Relaxed point defects in AlGeAsO6 (P1)

Each is one defect in a periodic cell, named by the atoms that it adds and removes. Nearby atoms may have rearranged, and its site needn't be the most stable one. Unless it was free, the lattice is the bulk crystal's, which may come from another functional.

One interstitial F atom (Al8As8FGe8O48, charge +1), loosely relaxed in r2SCAN:
73
Lattice="0.094 8.998 -5.6264 0.1405 9.0066 5.6386 9.7093 0.1296 -5.5912" pbc="T T T"
O 8.164 9.608 -8.926
O 6.011 7.879 -8.133
O 8.492 12.354 -8.006
Al 7.119 9.105 -7.635
Al 9.579 13.606 -7.524
Al 9.615 4.563 -7.386
O 6.262 10.494 -6.945
O 8.593 5.843 -6.696
O 8.094 8.558 -6.254
O 3.182 8.395 -6.206
O 5.76 13.07 -6.147
As 3.663 6.869 -5.769
As 8.708 7.137 -5.658
As 6.457 11.618 -5.722
As 8.723 16.042 -5.649
O 5.341 7.039 -5.415
O 7.826 2.845 -5.174
O 8.076 11.877 -5.206
O 3.246 11.284 -5.129
O 5.449 1.955 -4.27
O 2.977 6.436 -4.26
O 5.818 10.985 -4.27
O 7.883 6.736 -4.188
O 0.702 11.052 -4.17
O 7.959 15.485 -4.231
Ge 6.138 6.763 -3.866
Ge 8.591 2.211 -3.656
Ge 1.258 6.529 -3.674
Ge 6.245 15.632 -3.671
Ge 4.154 10.729 -3.618
Ge 8.776 11.327 -3.618
O 0.768 4.957 -3.212
O 8.371 9.703 -3.198
O 5.68 14.081 -3.199
O 4.614 8.926 -3.053
F 2.586 9.689 -3.14
O 5.719 5.378 -2.996
O 6.016 8.414 -3.008
O 3.658 3.381 -2.516
O 1.039 7.656 -2.379
O 3.888 11.955 -2.425
O 8.587 12.404 -2.287
Al 7.275 9.294 -1.953
Al 4.643 4.627 -1.858
Al 4.703 13.415 -1.932
Al 1.931 8.941 -1.694
O 6.25 10.525 -1.283
O 3.606 14.691 -1.296
O 1.157 1.301 -1.155
O 3.57 5.88 -1.218
O 8.496 5.916 -1.242
O 1.073 10.311 -1.047
O 7.965 8.469 -0.585
O 0.967 13.018 -0.611
O 1.071 3.93 -0.532
O 3.16 8.5 -0.525
O 5.691 13.079 -0.479
As 3.748 7.019 -0.006
As 1.47 11.557 0.008
As 6.349 11.619 -0.015
As 1.497 2.416 0.051
O 5.394 7.199 0.394
O 3.133 11.654 0.37
O 0.63 16.154 0.441
O 0.597 7.277 0.453
O 3.032 6.478 1.442
O 0.808 11.161 1.525
Ge 3.88 11.135 1.948
Ge 1.314 6.609 1.99
O 0.716 5.044 2.349
O 3.292 9.601 2.445
O 1.176 7.791 3.225
Al 2.255 9.046 3.717

One interstitial F atom (Al8As8FGe8O48, atomic moments summing to 0.9 μB), loosely relaxed in r2SCAN:
73
Lattice="0.094 8.998 -5.6264 0.1405 9.0066 5.6386 9.7093 0.1296 -5.5912" pbc="T T T"
Ge 8.725 11.179 -9.23
O 8.18 9.602 -8.817
O 6.081 7.832 -8.056
O 8.591 12.307 -7.938
Al 9.511 4.629 -7.524
Al 7.161 9.068 -7.519
Al 9.624 13.597 -7.446
O 8.529 5.944 -6.862
O 6.169 10.381 -6.863
O 8.668 14.94 -6.811
O 3.271 8.492 -6.16
O 8.136 8.548 -6.127
O 5.725 12.974 -6.086
As 3.854 7.011 -5.664
As 8.711 7.064 -5.628
As 6.304 11.484 -5.614
As 8.84 16.069 -5.588
O 3.085 11.696 -5.253
O 5.482 7.187 -5.182
O 7.838 2.877 -5.079
O 7.922 11.681 -5.125
O 0.705 10.925 -4.272
O 3.113 6.458 -4.225
O 7.951 6.494 -4.207
O 5.504 10.871 -4.218
O 8.082 15.491 -4.17
Ge 3.809 11.147 -3.673
Ge 1.409 6.596 -3.633
Ge 6.247 6.628 -3.631
O 2.908 9.573 -3.578
Ge 8.757 11.127 -3.615
Ge 6.367 15.61 -3.613
O 0.852 5.034 -3.197
O 8.27 9.54 -3.177
O 5.74 5.061 -3.146
O 5.873 14.043 -3.118
O 3.618 12.429 -2.551
O 3.665 3.257 -2.456
O 1.331 7.796 -2.404
O 6.113 7.853 -2.425
O 8.632 12.353 -2.415
F 4.123 9.919 -1.987
Al 4.698 4.508 -1.877
Al 7.223 9.064 -1.88
Al 4.761 13.546 -1.889
Al 2.42 9.046 -1.85
O 1.2 1.341 -1.282
O 1.389 10.371 -1.277
O 6.442 10.521 -1.285
O 3.704 5.823 -1.241
O 3.81 14.889 -1.243
O 0.778 3.981 -0.548
O 8.137 8.54 -0.456
O 0.914 12.966 -0.478
O 5.68 13 -0.468
O 3.132 8.354 -0.363
As 1.359 2.497 -0.078
As 3.825 6.902 0.033
As 1.513 11.477 -0.026
As 6.398 11.572 0.001
O 0.628 7.093 0.44
O 3.14 11.67 0.441
O 5.464 7.119 0.471
O 0.757 16.159 0.467
O 5.613 10.864 1.349
O 3.093 6.271 1.444
O 0.748 10.874 1.377
Ge 1.385 6.518 1.986
Ge 3.922 11.061 1.959
O 0.79 4.973 2.436
O 3.351 9.515 2.43
O 1.279 7.731 3.204
Al 2.319 9.009 3.722

One interstitial F atom (Al18As18FGe18O108, charge -1), loosely relaxed in r2SCAN:
163
Lattice="7.2873 -4.392 11.2929 7.3115 4.593 -11.231 0.1637 9.0109 11.2711" pbc="T T T"
O 8.603 3.36 -7.907
O 5.648 4.03 -6.141
As 6.224 2.549 -5.639
O 7.841 2.708 -5.14
O 5.445 1.975 -4.226
O 7.922 6.481 -4.209
O 10.303 1.91 -4.15
Ge 3.738 2.107 -3.662
Ge 8.596 2.131 -3.6
Ge 6.229 6.634 -3.613
O 10.535 5.134 -3.174
O 5.684 5.077 -3.135
O 8.186 9.608 -3.15
O 3.589 3.316 -2.448
O 8.457 3.354 -2.397
O 6.092 7.856 -2.404
Al 9.504 4.623 -1.886
Al 7.156 9.101 -1.857
Al 4.657 4.53 -1.848
O 6.018 1.386 -1.191
O 10.928 1.489 -1.224
O 8.543 5.961 -1.233
O 5.606 3.985 -0.454
O 10.47 4.102 -0.493
O 8.136 8.566 -0.48
As 1.403 2.509 -0.054
As 11.074 2.628 -0.005
As 3.858 6.998 0.009
As 8.724 7.083 -0.004
As 6.379 11.582 0.039
As 6.141 2.49 0.068
O 3.019 2.706 0.388
O 10.359 7.275 0.446
O 7.781 2.695 0.511
O 12.696 2.849 0.459
O 5.488 7.183 0.475
O 7.992 11.829 0.524
O 10.327 2.043 1.412
O 0.564 2.06 1.368
O 3.094 6.415 1.423
O 7.985 6.51 1.426
O 5.604 10.994 1.447
O 5.387 1.889 1.474
O 2.73 0.532 1.978
Ge 3.636 2.024 2.041
Ge 8.625 2.141 2.009
Ge 13.472 2.28 1.999
Ge 6.281 6.643 2.016
Ge 11.133 6.706 1.984
Ge 8.805 11.263 2.063
O 8.177 0.534 2.43
O 10.579 5.146 2.434
O 8.223 9.684 2.445
O 12.933 0.712 2.46
O 5.773 5.085 2.508
O 3.461 3.502 2.947
O 5.982 -1.118 3.18
O 8.54 3.35 3.232
O 6.154 7.878 3.206
O 10.996 7.89 3.224
O 10.881 -1.083 3.254
O 13.287 3.446 3.259
Al 2.414 0.121 3.694
Al 7.117 0.072 3.722
Al 4.599 4.551 3.672
Al 9.577 4.623 3.744
Al 7.219 9.13 3.734
Al 11.946 0.175 3.776
F 3.949 1.191 3.871
O 6.442 1.562 4.318
O 1.24 1.334 4.37
O 3.682 5.915 4.353
O 8.599 5.946 4.406
O 6.222 10.426 4.412
O 11.049 10.423 4.448
O 10.942 1.466 4.462
O 13.413 6.008 4.459
O 8.021 -0.477 5.144
O 0.742 3.945 5.118
O 5.499 3.998 5.109
O 10.585 4.119 5.116
O 3.29 8.501 5.132
O 8.189 8.572 5.119
O 3.062 -0.608 5.239
As 3.709 -2.065 5.649
As 8.624 -1.947 5.632
As 1.361 2.465 5.587
As 6.254 2.597 5.595
As 11.12 2.633 5.649
As 3.871 7.009 5.601
As 8.753 7.088 5.621
O 5.361 -1.883 6.073
O 10.253 -1.733 6.086
O 2.962 2.75 6.098
O 12.742 2.799 6.137
O 5.503 7.182 6.068
O 10.378 7.271 6.114
O 7.801 2.994 6.212
O 5.456 1.854 6.916
O 3.123 6.429 7.027
O 7.989 6.529 7.044
O 7.871 -2.523 7.055
O 10.323 2.125 7.071
O 12.842 6.561 7.11
Ge 6.156 -2.385 7.616
Ge 3.783 2.086 7.56
Ge 8.614 2.252 7.646
Ge 1.421 6.573 7.616
Ge 6.279 6.638 7.614
Ge 11.127 6.709 7.667
O 8.073 0.665 8.016
O 3.34 9.559 8.05
O 5.779 5.063 8.08
O 10.573 5.149 8.127
O 8.186 9.592 8.132
O 13.115 9.657 8.149
O 6.025 -1.149 8.807
O 3.714 3.272 8.807
O 1.281 7.778 8.835
O 6.118 7.827 8.848
O 11.001 7.909 8.894
O 8.52 3.366 8.955
Al 7.099 0.095 9.335
Al 4.741 4.535 9.363
Al 2.337 9.041 9.368
Al 7.158 9.081 9.425
Al 12.067 9.158 9.431
Al 9.584 4.628 9.452
O 6.132 1.426 10.003
O 3.748 5.844 10.011
O 8.472 -3.064 10.059
O 10.985 1.493 10.066
O 8.611 5.961 10.082
O 13.511 6.051 10.112
O 3.414 8.477 10.649
O 8.106 -0.416 10.683
O 5.71 4.029 10.761
O 10.576 4.1 10.825
O 8.162 8.564 10.799
O 13.035 8.647 10.826
As 6.299 2.544 11.235
As 3.923 7.003 11.209
As 8.766 7.096 11.302
O 7.92 2.744 11.727
O 5.559 7.16 11.688
O 10.398 7.29 11.759
O 3.171 6.458 12.64
O 5.529 1.973 12.652
O 8.016 6.514 12.724
Ge 8.669 2.163 13.275
Ge 6.293 6.651 13.264
Ge 11.181 6.729 13.298
O 8.051 0.629 13.718
O 10.642 5.162 13.749
O 5.772 5.09 13.751
O 8.546 3.378 14.487
Al 7.062 0.082 15.028
Al 4.738 4.541 15.025
Al 9.609 4.623 15.028
O 8.623 5.939 15.674
O 5.707 4.019 16.42
As 6.286 2.537 16.915
O 7.918 2.732 17.371
